Relaxed surfaces of ScSbO4 (Pnc2)

Miller indices refer to the conventional cell with roughly a = 5.2 Å, b = 4.7 Å, c = 5.7 Å. A slab's termination, or an adsorbate's site, needn't be the most stable one. Unless it was free, the lattice is the bulk crystal's, which may come from another functional.

A (102) slab (40 O, 10 Sb and 10 Sc atoms), relaxed in r2SCAN with the first 22 atoms held:
60
Lattice="4.7656 0 0 0 11.8351 0 0 0 26.5398" pbc="T T F"
O 3.377 4.749 11.473
O 3.772 10.667 11.473
O 3.617 1.815 11.683
O 3.531 7.732 11.683
O 0.994 0.533 12.388
O 1.389 6.45 12.388
O 1.148 3.303 12.483
O 1.234 9.221 12.483
Sc 0 5.057 12.939
Sc 2.383 10.975 12.939
Sb 0 1.854 13.394
Sb 2.383 7.771 13.394
O 3.772 3.421 13.942
O 3.377 9.338 13.942
O 3.531 0.486 14.152
O 3.617 6.404 14.152
O 0.994 5.122 14.857
O 1.389 11.039 14.857
O 1.234 1.975 14.952
O 1.148 7.892 14.952
Sc 2.383 3.729 15.408
Sc 0 9.646 15.408
O 1.45 0.009 7.476
O 0.798 3.101 7.466
O 0.933 5.926 7.476
O 1.585 9.018 7.466
Sc 2.153 1.747 8.055
Sc 0.229 7.665 8.055
Sb 0.065 4.534 8.493
Sb 2.317 10.451 8.493
O 3.511 0.125 8.918
O 3.638 6.042 8.918
O 3.445 3.196 9.147
O 3.703 9.114 9.147
O 1.382 1.834 9.942
O 1.001 7.751 9.942
O 1.198 4.633 10.087
O 1.185 10.55 10.087
Sc 4.735 0.448 10.489
Sc 2.413 6.365 10.489
Sb 2.389 3.183 10.929
Sb 4.759 9.101 10.929
Sb 2.356 0.55 15.869
Sb 0.027 6.468 15.869
O 3.38 2.099 16.455
O 3.511 5.111 16.549
O 3.768 8.017 16.455
O 3.638 11.028 16.549
O 1.186 0.619 17.42
O 1.323 3.774 17.426
O 1.197 6.537 17.42
O 1.06 9.692 17.426
Sc 4.602 2.414 18.071
Sc 2.546 8.332 18.071
Sb 2.471 5.11 18.244
Sb 4.677 11.028 18.244
O 3.566 3.787 19.057
O 3.582 9.705 19.057
O 4.166 0.751 19.168
O 2.982 6.668 19.168

A (010) slab (24 O, 6 Sb and 6 Sc atoms), relaxed in r2SCAN:
36
Lattice="5.2112 0 0 0 5.6076 0 0 0 29.1106" pbc="T T F"
O 1.717 5.211 7.474
O 4.262 0.711 7.649
Sc 0.13 4.837 8.529
Sb 2.688 0.731 8.676
O 1.018 0.718 9.688
O 3.418 2.23 9.798
O 3.517 4.962 9.809
O 0.954 3.498 9.942
Sc 5.177 1.854 10.991
Sb 2.573 3.684 10.987
O 4.215 3.446 11.995
O 1.729 2.225 12.138
O 1.745 5.014 12.224
O 4.221 0.66 12.363
Sb 2.584 0.9 13.365
Sc 5.19 4.61 13.363
O 0.941 0.657 14.355
O 3.427 5.025 14.513
O 3.427 2.222 14.598
O 0.941 3.46 14.755
Sc 5.19 1.806 15.748
Sb 2.584 3.704 15.745
O 4.221 3.464 16.748
O 1.745 2.211 16.887
O 1.729 5.029 16.973
O 4.215 0.642 17.115
Sb 2.573 0.88 18.123
Sc 5.177 4.658 18.12
O 0.954 0.694 19.169
O 3.517 2.158 19.301
O 3.418 5.033 19.312
O 1.018 3.522 19.423
Sb 2.688 3.535 20.435
Sc 0.13 2.033 20.581
O 4.262 3.515 21.462
O 1.717 2.407 21.637

A (011) slab (24 O, 6 Sb and 6 Sc atoms), relaxed in r2SCAN with the first 12 atoms held:
36
Lattice="5.2112 0 0 0 7.359 0 0 0 24.5908" pbc="T T F"
O 3.451 0.912 11.081
O 1.761 4.591 11.081
Sc 0 3.52 11.678
Sc 0 7.2 11.678
O 0.966 1.748 11.995
O 4.246 5.428 11.995
O 3.451 3.104 12.831
O 1.761 6.784 12.831
Sb 2.606 1.302 12.92
Sb 2.606 4.982 12.92
O 4.246 0.461 13.509
O 0.966 4.141 13.509
O 1.55 0.415 7.56
O 3.661 4.094 7.56
Sc 5.141 2.96 8.168
Sc 0.071 6.64 8.168
O 4.2 1.14 8.281
O 1.012 4.82 8.281
Sb 2.547 0.722 9.207
Sb 2.664 4.401 9.207
O 1.766 2.555 9.255
O 3.445 6.235 9.255
O 4.258 3.501 9.966
O 0.953 7.18 9.966
O 1.687 1.521 14.69
O 3.524 5.2 14.69
Sc 5.184 0.423 15.354
Sc 0.027 4.103 15.354
O 4.218 2.331 15.745
O 0.993 6.011 15.745
Sb 2.503 1.845 16.433
Sb 2.708 5.525 16.433
O 3.445 0.018 16.507
O 1.767 3.698 16.507
O 1.018 1.066 17.226
O 4.193 4.746 17.226

A (012) slab (40 O, 10 Sb and 10 Sc atoms), relaxed in r2SCAN with the first 21 atoms held:
60
Lattice="5.2112 0 0 0 11.0583 0 0 0 27.0098" pbc="T T F"
Sc 0 2.975 11.358
Sb 2.606 0.472 11.802
O 0.966 10.542 12.083
O 1.761 2.203 12.31
O 0.966 4.672 12.283
O 1.761 7.658 12.354
Sc 0 6.45 12.566
Sb 2.606 3.947 13.011
O 4.246 2.959 13.291
O 3.451 5.678 13.518
O 4.246 8.148 13.491
O 3.451 0.075 13.562
Sc 0 9.926 13.774
Sb 2.606 7.423 14.219
O 0.966 6.435 14.499
O 0.966 0.565 14.7
O 1.761 9.154 14.727
O 1.761 3.55 14.77
Sc 0 2.343 14.983
Sb 2.606 10.898 15.427
O 4.246 9.91 15.708
O 1.38 1.913 7.296
O 1.794 4.934 7.635
Sc 0.359 3.666 7.863
O 4.096 0.155 8.266
Sb 2.698 1.354 8.498
O 4.399 5.384 8.562
O 3.694 2.987 8.662
O 3.799 8.537 9.004
Sc 0.002 7.173 9.086
Sb 2.728 4.727 9.33
O 1.18 3.489 9.708
O 1.117 8.845 9.735
O 1.644 0.654 9.939
O 1.854 6.403 9.902
Sc 5.049 10.409 9.962
Sb 2.696 8.112 10.603
O 4.143 1.228 10.885
O 4.294 6.996 10.906
O 3.501 4.218 11.113
O 3.496 9.817 11.226
O 4.236 4.059 15.848
O 3.509 7.076 15.93
O 3.471 1.542 15.956
Sc 0.018 5.757 16.267
Sb 2.664 3.303 16.715
O 0.964 2.375 16.942
O 1.61 10.536 17.105
O 1.772 5.048 17.186
O 0.969 7.501 17.167
Sc 5.096 9.224 17.573
Sb 2.674 6.828 17.693
O 4.203 5.875 18.159
O 3.55 2.892 18.353
O 3.317 8.562 18.395
Sc 5.115 1.704 18.504
O 4.1 10.981 18.53
Sb 2.308 10.422 18.933
O 0.922 9.234 19.364
O 1.495 0.962 19.558
